Relaxed structures from a DFT study of rutile TiO2; (001) film strained 50% of the way to the lattice of SnO2

They can include metastable forms, forms that only their symmetry keeps from distorting, and reference structures, such as a clean host or a free molecule. Many lattices were held, and may come from another functional. Learned potentials proposed many of the starting structures, and made any amorphous part.

A crystal, started in the rutile structure (TiO2), relaxed in PBEsol while clamped as a (001) film:
{"group": "I-4", "cell": {"a": 6.62, "c": 11.646}, "sites": [["O", "8g", 0.0558, 0.2501, 0.0624], ["O", "8g", 0.0559, 0.2504, 0.563], ["O", "8g", 0.0561, 0.2499, 0.8124], ["O", "8g", 0.0563, 0.2499, 0.3122], ["Ti", "8g", 0.2311, 0.755, 0.8127], ["Ti", "8g", 0.2338, 0.2603, 0.4377]]}

A crystal, started in the rutile structure (TiO2), relaxed in r2SCAN+rVV10 while clamped as a (001) film:
{"group": "I-4", "cell": {"a": 6.598, "c": 11.694}, "sites": [["O", "8g", 0.0554, 0.2503, 0.5627], ["O", "8g", 0.0554, 0.25, 0.0625], ["O", "8g", 0.0556, 0.2499, 0.3123], ["O", "8g", 0.0557, 0.2499, 0.8124], ["Ti", "8g", 0.2349, 0.7545, 0.8126], ["Ti", "8g", 0.2368, 0.2576, 0.4376]]}

A crystal, started in the rutile structure (TiO2), relaxed in LDA while clamped as a (001) film:
{"group": "I-4", "cell": {"a": 6.559, "c": 11.55}, "sites": [["O", "8g", 0.0547, 0.25, 0.3122], ["O", "8g", 0.0548, 0.2499, 0.5629], ["O", "8g", 0.0552, 0.2503, 0.0622], ["O", "8g", 0.0555, 0.2499, 0.8126], ["Ti", "8g", 0.239, 0.7529, 0.8126], ["Ti", "8g", 0.2401, 0.2561, 0.4376]]}
